Relaxed surfaces of SrSnO3 (Pm-3m)

Miller indices refer to the conventional cell with roughly a = 4.1 Å. A slab's termination, or an adsorbate's site, needn't be the most stable one. Unless it was free, the lattice is the bulk crystal's, which may come from another functional.

A (100) slab (12 O, 4 Sn and 4 Sr atoms), relaxed in RPBE with the first 4 atoms held:
20
Lattice="4.1443 0 0 0 8.2887 0 0 0 23.6887" pbc="T T F"
Sr 0 0 11.844
O 2.072 2.072 11.844
Sr 0 4.144 11.844
O 2.072 6.217 11.844
O 2.072 6.553 7.72
Sr 0 7.891 7.983
O 0 1.946 9.279
O 2.072 0.102 9.732
Sn 2.072 6.11 9.684
Sn 2.072 2.113 9.812
O 2.072 4.1 10.038
O 0 6.352 9.979
O 0 2.207 13.71
O 2.072 8.245 13.651
Sn 2.072 6.257 13.877
Sn 2.072 1.966 14.004
O 2.072 4.246 13.956
O 0 6.09 14.41
Sr 0 3.746 15.706
O 2.072 2.409 15.968

A (100) slab with H added as an adsorbate (1 H, 24 O, 8 Sn and 8 Sr atoms), relaxed in RPBE with the first 24 atoms held:
41
Lattice="8.2887 0 0 0 8.2887 0 0 0 23.6887" pbc="T T F"
O 2.072 6.553 6.47
O 6.217 6.553 6.47
Sr 0 7.891 6.733
Sr 4.144 7.891 6.733
O 0 1.946 8.029
O 4.144 1.946 8.029
Sn 2.072 6.11 8.434
Sn 6.217 6.11 8.434
O 2.072 0.102 8.482
O 6.217 0.102 8.482
Sn 2.072 2.113 8.562
Sn 6.217 2.113 8.562
O 0 6.352 8.729
O 4.144 6.352 8.729
O 2.072 4.1 8.788
O 6.217 4.1 8.788
Sr 0 0 10.594
Sr 4.144 0 10.594
O 2.072 2.072 10.594
O 6.217 2.072 10.594
Sr 0 4.144 10.594
Sr 4.144 4.144 10.594
O 2.072 6.217 10.594
O 6.217 6.217 10.594
O 6.22 8.284 12.38
O 0.021 2.229 12.534
O 4.122 2.222 12.536
O 2.066 8.287 12.462
Sn 6.216 6.269 12.643
Sn 2.071 2.002 12.678
O 6.21 4.185 12.654
Sn 2.072 6.252 12.667
Sn 6.216 1.98 12.762
O 2.076 4.131 12.897
O 0.003 6.08 13.175
O 4.14 6.088 13.176
Sr 4.227 3.834 14.42
Sr 8.205 3.833 14.422
O 6.216 2.445 14.753
O 2.071 2.312 14.897
H 2.072 1.449 15.342

A (100) slab (24 O, 8 Sn and 8 Sr atoms), relaxed in RPBE with the first 24 atoms held:
40
Lattice="8.2887 0 0 0 8.2887 0 0 0 23.6887" pbc="T T F"
O 2.072 6.553 6.47
O 6.217 6.553 6.47
Sr 0 7.891 6.733
Sr 4.144 7.891 6.733
O 0 1.946 8.029
O 4.144 1.946 8.029
Sn 2.072 6.11 8.434
Sn 6.217 6.11 8.434
O 2.072 0.102 8.482
O 6.217 0.102 8.482
Sn 2.072 2.113 8.562
Sn 6.217 2.113 8.562
O 0 6.352 8.729
O 4.144 6.352 8.729
O 2.072 4.1 8.788
O 6.217 4.1 8.788
Sr 0 0 10.594
Sr 4.144 0 10.594
O 2.072 2.072 10.594
O 6.217 2.072 10.594
Sr 0 4.144 10.594
Sr 4.144 4.144 10.594
O 2.072 6.217 10.594
O 6.217 6.217 10.594
O 2.075 8.242 12.404
O 6.212 8.246 12.399
O 0.003 2.203 12.461
O 4.142 2.21 12.463
Sn 2.073 6.256 12.627
Sn 6.218 6.254 12.626
O 2.069 4.25 12.725
O 6.218 4.239 12.684
Sn 2.072 1.962 12.757
Sn 6.216 1.969 12.752
O 4.149 6.085 13.162
O 8.286 6.091 13.163
Sr 0.001 3.744 14.455
Sr 4.145 3.743 14.458
O 2.073 2.404 14.722
O 6.217 2.419 14.717

A (211) slab (15 O, 5 Sn and 5 Sr atoms), relaxed in RPBE with the first 7 atoms held:
25
Lattice="5.861 0 0 0 7.1782 0 0 0 23.8596" pbc="T T F"
O 1.465 2.393 11.084
O 4.396 2.393 11.084
Sn 0 1.196 11.93
Sr 0 4.785 11.93
O 2.93 4.785 11.93
O 1.465 0 12.776
O 4.396 0 12.776
O 5.765 7.115 7.18
Sr 5.488 2.037 8.426
Sn 0.16 5.873 8.604
O 2.977 2.164 8.68
O 4.907 4.404 9.342
O 1.955 5.238 9.264
Sn 2.97 3.588 10.091
O 5.69 0.012 10.164
Sr 2.934 0.161 10.432
Sr 2.934 2.232 13.427
O 5.69 2.381 13.695
Sn 2.97 5.983 13.768
O 4.907 5.167 14.518
O 1.955 4.333 14.596
O 2.977 0.229 15.179
Sn 0.16 3.698 15.255
Sr 5.488 0.356 15.433
O 5.765 2.456 16.679

A (211) slab (15 O, 5 Sn and 5 Sr atoms), relaxed in RPBE with the first 14 atoms held:
25
Lattice="5.861 0 0 0 7.1782 0 0 0 23.8596" pbc="T T F"
O 5.765 7.115 5.93
Sr 5.488 2.037 7.176
O 2.977 2.164 7.43
Sn 0.16 5.873 7.354
O 1.955 5.238 8.014
O 4.907 4.404 8.092
Sn 2.97 3.588 8.841
O 5.69 0.012 8.914
Sr 2.934 0.161 9.182
O 1.465 2.393 9.834
O 4.396 2.393 9.834
Sn 0 1.196 10.68
Sr 0 4.785 10.68
O 2.93 4.785 10.68
O 4.277 0.064 11.361
O 1.367 7.025 11.415
Sr 2.94 2.297 12.127
O 5.711 2.355 12.472
Sn 2.948 6.023 12.46
O 4.904 5.218 13.225
O 1.956 4.371 13.348
O 2.958 0.291 13.855
Sn 0.155 3.744 13.986
Sr 5.419 0.41 14.237
O 5.712 2.536 15.433

A (211) slab with H added as an adsorbate (1 H, 15 O, 5 Sn and 5 Sr atoms, net moment 0.8 μB), relaxed in RPBE with the first 14 atoms held:
26
Lattice="5.861 0 0 0 7.1782 0 0 0 23.8596" pbc="T T F"
O 5.765 7.115 5.93
Sr 5.488 2.037 7.176
O 2.977 2.164 7.43
Sn 0.16 5.873 7.354
O 1.955 5.238 8.014
O 4.907 4.404 8.092
Sn 2.97 3.588 8.841
O 5.69 0.012 8.914
Sr 2.934 0.161 9.182
O 1.465 2.393 9.834
O 4.396 2.393 9.834
Sn 0 1.196 10.68
Sr 0 4.785 10.68
O 2.93 4.785 10.68
O 1.242 6.917 11.439
O 4.188 0.213 11.609
Sr 2.886 2.536 12.248
O 0.312 2.331 12.403
Sn 2.863 5.978 12.441
O 4.59 5.019 13.128
O 1.565 4.629 13.278
Sr 5.8 0.078 13.811
O 2.43 0.192 14.038
Sn 5.716 3.545 14.081
H 3.12 0.792 14.426
O 4.413 2.04 14.534

A (211) slab with H added as an adsorbate (1 H, 15 O, 5 Sn and 5 Sr atoms), relaxed in RPBE with the first 14 atoms held:
26
Lattice="5.861 0 0 0 7.1782 0 0 0 23.8596" pbc="T T F"
O 5.765 7.115 5.93
Sr 5.488 2.037 7.176
O 2.977 2.164 7.43
Sn 0.16 5.873 7.354
O 1.955 5.238 8.014
O 4.907 4.404 8.092
Sn 2.97 3.588 8.841
O 5.69 0.012 8.914
Sr 2.934 0.161 9.182
O 1.465 2.393 9.834
O 4.396 2.393 9.834
Sn 0 1.196 10.68
Sr 0 4.785 10.68
O 2.93 4.785 10.68
O 1.595 0.063 11.304
O 4.688 6.912 11.628
Sr 2.916 2.46 12.114
O 5.624 2.505 12.496
Sn 2.884 6.154 12.463
O 1.791 4.554 13.34
O 2.946 0.474 13.816
Sr 5.371 0.333 14.281
Sn 0.291 3.539 14.272
O 4.669 5.04 14.323
H 3.948 4.744 14.911
O 5.772 2.231 15.631

A (211) slab (15 O, 5 Sn and 5 Sr atoms), relaxed in RPBE with the first 14 atoms held:
25
Lattice="5.861 0 0 0 7.1782 0 0 0 23.8596" pbc="T T F"
O 5.765 7.115 5.93
Sr 5.488 2.037 7.176
O 2.977 2.164 7.43
Sn 0.16 5.873 7.354
O 1.955 5.238 8.014
O 4.907 4.404 8.092
Sn 2.97 3.588 8.841
O 5.69 0.012 8.914
Sr 2.934 0.161 9.182
O 1.465 2.393 9.834
O 4.396 2.393 9.834
Sn 0 1.196 10.68
Sr 0 4.785 10.68
O 2.93 4.785 10.68
O 4.233 0.112 11.404
O 1.302 6.969 11.396
Sr 2.981 2.312 12.154
O 5.748 2.384 12.453
Sn 2.953 6.028 12.475
O 4.91 5.263 13.27
O 1.963 4.378 13.366
O 2.633 0.283 13.838
Sn 0.153 3.753 13.991
Sr 0.158 0.367 14.156
O 5.843 2.478 15.403

A (100) slab (12 O, 4 Sn and 4 Sr atoms), relaxed in r2SCAN+rVV10 with the first 10 atoms held:
20
Lattice="4.0487 0 0 0 4.0487 0 0 0 29.5706" pbc="T T F"
Sr 0 0 11.749
O 2.024 2.024 11.749
O 2.024 0 13.773
O 0 2.024 13.773
Sn 2.024 2.024 13.773
Sr 0 0 15.797
O 2.024 2.024 15.797
O 2.024 0 17.822
O 0 2.024 17.822
Sn 2.024 2.024 17.822
O 2.024 2.024 7.671
Sr 0 0 7.943
Sn 2.024 2.024 9.698
O 2.024 0 9.75
O 0 2.024 9.75
Sr 0 0 19.896
O 2.024 2.024 19.85
O 2.024 0 21.82
O 0 2.024 21.82
Sn 2.024 2.024 21.841

A (110) slab (15 O, 5 Sn and 5 Sr atoms), relaxed in r2SCAN+rVV10 with the first 13 atoms held:
25
Lattice="4.0487 0 0 0 5.7258 0 0 0 29.7145" pbc="T T F"
Sr 0 0 11.994
O 0 2.863 11.994
Sn 2.024 2.863 11.994
O 2.024 1.431 13.426
O 2.024 4.294 13.426
O 0 0 14.857
Sn 2.024 0 14.857
Sr 0 2.863 14.857
O 2.024 1.431 16.289
O 2.024 4.294 16.289
Sr 0 0 17.72
O 0 2.863 17.72
Sn 2.024 2.863 17.72
O 2.024 1.732 8.101
O 0 5.396 9.031
Sr 0 2.815 9.062
Sn 2.024 0.097 9.152
O 2.024 4.086 10.306
O 2.024 1.149 10.854
O 2.024 1.149 18.861
O 2.024 4.086 19.408
Sn 2.024 0.097 20.562
Sr 0 2.815 20.652
O 0 5.396 20.683
O 2.024 1.732 21.614

A (211) slab (21 O, 7 Sn and 7 Sr atoms), relaxed in r2SCAN+rVV10 with the first 13 atoms held:
35
Lattice="5.7258 0 0 0 7.0126 0 0 0 26.9702" pbc="T T F"
Sn 0 1.169 11.832
Sr 0 4.675 11.832
O 2.863 4.675 11.832
O 1.431 0 12.659
O 4.294 0 12.659
O 0 2.338 13.485
Sr 2.863 2.338 13.485
Sn 2.863 5.844 13.485
O 1.431 4.675 14.312
O 4.294 4.675 14.312
Sr 0 0 15.138
O 2.863 0 15.138
Sn 0 3.506 15.138
O 5.659 7.002 7.243
Sr 0.144 2.054 8.493
Sn 0.117 5.714 8.595
O 2.689 2.042 8.712
O 1.86 5.035 9.217
O 4.731 4.273 9.344
Sn 2.891 3.459 10.081
O 5.633 7.008 10.142
Sr 2.9 0.127 10.327
O 1.225 2.519 10.961
O 4.114 2.251 11.186
O 4.114 2.424 15.784
O 1.225 2.156 16.009
Sr 2.9 4.548 16.643
O 5.633 4.68 16.828
Sn 2.891 1.216 16.889
O 4.731 0.402 17.626
O 1.86 6.653 17.753
O 2.689 2.633 18.258
Sn 0.117 5.974 18.375
Sr 0.144 2.621 18.478
O 5.659 4.686 19.727

A (310) slab (27 O, 9 Sn and 9 Sr atoms), relaxed in r2SCAN+rVV10 with the first 18 atoms held:
45
Lattice="4.0487 0 0 0 12.8032 0 0 0 28.2032" pbc="T T F"
O 0 3.841 12.181
Sn 2.024 3.841 12.181
Sr 0 10.243 12.181
O 2.024 1.92 12.821
O 2.024 8.322 12.821
O 0 0 13.461
Sn 2.024 0 13.461
Sr 0 6.402 13.461
O 2.024 4.481 14.102
O 2.024 10.883 14.102
Sr 0 2.561 14.742
O 0 8.962 14.742
Sn 2.024 8.962 14.742
O 2.024 0.64 15.382
O 2.024 7.042 15.382
O 0 5.121 16.022
Sn 2.024 5.121 16.022
Sr 0 11.523 16.022
O 2.024 10.312 7.947
Sr 0 8.893 8.4
O 2.024 7.108 8.956
Sn 2.024 11.434 9.551
O 0 11.943 9.594
Sr 0 5.176 9.886
O 2.024 3.279 10.23
O 2.024 9.773 10.655
O 0 7.737 10.889
Sn 2.024 7.723 10.879
Sr 0 1.368 11.003
O 2.024 12.469 11.361
O 2.024 5.801 11.593
O 2.024 9.682 16.624
O 2.024 3.183 16.796
Sn 2.024 1.241 17.301
Sr 0 7.701 17.364
O 0 1.494 17.518
O 2.024 5.982 17.818
O 2.024 12.153 17.843
Sn 2.024 10.234 18.543
O 0 10.307 18.47
Sr 0 4.056 18.73
O 2.024 8.36 19.187
Sn 2.024 6.397 19.797
O 0 6.487 19.757
O 2.024 4.445 20.094

A (100) slab (24 O, 8 Sn and 8 Sr atoms), relaxed in r2SCAN+rVV10 with the first 16 atoms held:
40
Lattice="4.0487 0 0 0 8.0975 0 0 0 31.595" pbc="T T F"
O 2.024 0 13.773
O 0 2.024 13.773
Sn 2.024 2.024 13.773
O 2.024 4.049 13.773
O 0 6.073 13.773
Sn 2.024 6.073 13.773
Sr 0 0 15.797
O 2.024 2.024 15.797
Sr 0 4.049 15.797
O 2.024 6.073 15.797
O 2.024 0 17.822
O 0 2.024 17.822
Sn 2.024 2.024 17.822
O 2.024 4.049 17.822
O 0 6.073 17.822
Sn 2.024 6.073 17.822
O 2.024 6.341 7.695
Sr 0 7.693 7.933
O 0 1.917 9.265
O 2.024 0.076 9.609
Sn 2.024 5.968 9.637
Sn 2.024 2.052 9.768
O 0 6.159 9.916
O 2.024 3.997 10.074
O 2.024 1.875 11.749
O 2.024 6.153 11.735
Sr 0 4.188 11.78
Sr 0 8.012 11.77
Sr 0 0.139 19.815
Sr 0 3.964 19.825
O 2.024 5.923 19.846
O 2.024 2.105 19.86
O 2.024 8.046 21.521
O 0 2.11 21.679
Sn 2.024 6.101 21.826
Sn 2.024 1.92 21.958
O 2.024 4.125 21.986
O 0 5.966 22.33
Sr 0 3.645 23.662
O 2.024 2.292 23.9

A (310) slab (54 O, 18 Sn and 18 Sr atoms), relaxed in r2SCAN+rVV10 with the first 34 atoms held:
90
Lattice="8.0975 0 0 0 12.8032 0 0 0 26.9229" pbc="T T F"
O 2.024 1.92 11.541
O 6.073 1.92 11.541
O 2.024 8.322 11.541
O 6.073 8.322 11.541
O 0 0 12.181
Sn 2.024 0 12.181
O 4.049 0 12.181
Sn 6.073 0 12.181
Sr 0 6.402 12.181
Sr 4.049 6.402 12.181
O 2.024 4.481 12.821
O 6.073 4.481 12.821
O 2.024 10.883 12.821
O 6.073 10.883 12.821
Sr 0 2.561 13.461
Sr 4.049 2.561 13.461
O 0 8.962 13.461
Sn 2.024 8.962 13.461
O 4.049 8.962 13.461
Sn 6.073 8.962 13.461
O 2.024 0.64 14.102
O 6.073 0.64 14.102
O 2.024 7.042 14.102
O 6.073 7.042 14.102
O 0 5.121 14.742
Sn 2.024 5.121 14.742
O 4.049 5.121 14.742
Sn 6.073 5.121 14.742
Sr 0 11.523 14.742
Sr 4.049 11.523 14.742
O 2.024 3.201 15.382
O 6.073 3.201 15.382
O 2.024 9.602 15.382
O 6.073 9.602 15.382
O 2.024 6.549 7.831
O 2.024 0.685 7.99
O 4.196 11.815 8.102
O 7.95 11.815 8.102
Sn 6.073 11.403 8.439
Sn 2.024 11.605 8.364
Sr 0.219 5.101 8.583
Sr 3.83 5.101 8.583
O 6.073 3.003 8.934
O 2.024 3.38 8.98
O 2.024 9.714 8.982
O 6.073 9.595 9.124
Sn 2.024 7.689 9.448
Sr 0.095 1.396 9.505
Sr 3.954 1.396 9.505
O 4.081 7.583 9.674
O 8.065 7.583 9.674
Sn 6.073 7.707 9.679
O 6.073 5.7 9.799
O 6.073 12.311 10.187
O 2.024 11.98 10.34
O 2.024 5.86 10.476
Sn 6.073 3.781 10.801
Sn 2.024 3.867 10.927
O 4.068 3.951 10.925
O 8.078 3.951 10.925
Sr 0.105 10.194 10.971
Sr 3.944 10.194 10.971
O 0.019 1.17 15.998
O 4.029 1.17 15.998
Sn 6.073 1.254 15.996
Sr 4.153 7.731 15.952
Sr 7.993 7.731 15.952
Sn 2.024 1.34 16.122
O 6.073 12.065 16.447
O 6.073 5.945 16.583
O 2.024 5.613 16.736
O 2.024 12.224 17.124
Sn 2.024 10.218 17.244
O 0.032 10.342 17.249
O 4.016 10.342 17.249
Sr 4.144 3.726 17.418
Sr 8.003 3.726 17.418
Sn 6.073 10.236 17.475
O 2.024 8.329 17.799
O 6.073 1.741 17.943
O 6.073 8.211 17.941
O 2.024 2.119 17.989
Sr 4.268 0.021 18.34
Sr 7.878 0.021 18.34
Sn 2.024 6.522 18.484
Sn 6.073 6.32 18.559
O 0.147 6.11 18.821
O 3.902 6.11 18.821
O 6.073 4.436 18.933
O 6.073 11.375 19.092

A (100) slab (18 O, 6 Sn and 6 Sr atoms), relaxed in r2SCAN+rVV10 with the first 10 atoms held:
30
Lattice="4.0487 0 0 0 4.0487 0 0 0 37.6681" pbc="T T F"
Sr 0 0 15.797
O 2.024 2.024 15.797
O 2.024 0 17.822
O 0 2.024 17.822
Sn 2.024 2.024 17.822
Sr 0 0 19.846
O 2.024 2.024 19.846
O 2.024 0 21.871
O 0 2.024 21.871
Sn 2.024 2.024 21.871
O 2.024 2.024 7.674
Sr 0 0 7.955
Sn 2.024 2.024 9.698
O 2.024 0 9.76
O 0 2.024 9.76
O 2.024 2.024 11.747
Sr 0 0 11.791
O 2.024 0 13.779
O 0 2.024 13.779
Sn 2.024 2.024 13.771
Sr 0 0 23.901
O 2.024 2.024 23.895
O 2.024 0 25.923
O 0 2.024 25.923
Sn 2.024 2.024 25.917
O 2.024 2.024 27.946
Sr 0 0 27.994
O 2.024 0 29.916
O 0 2.024 29.916
Sn 2.024 2.024 29.937
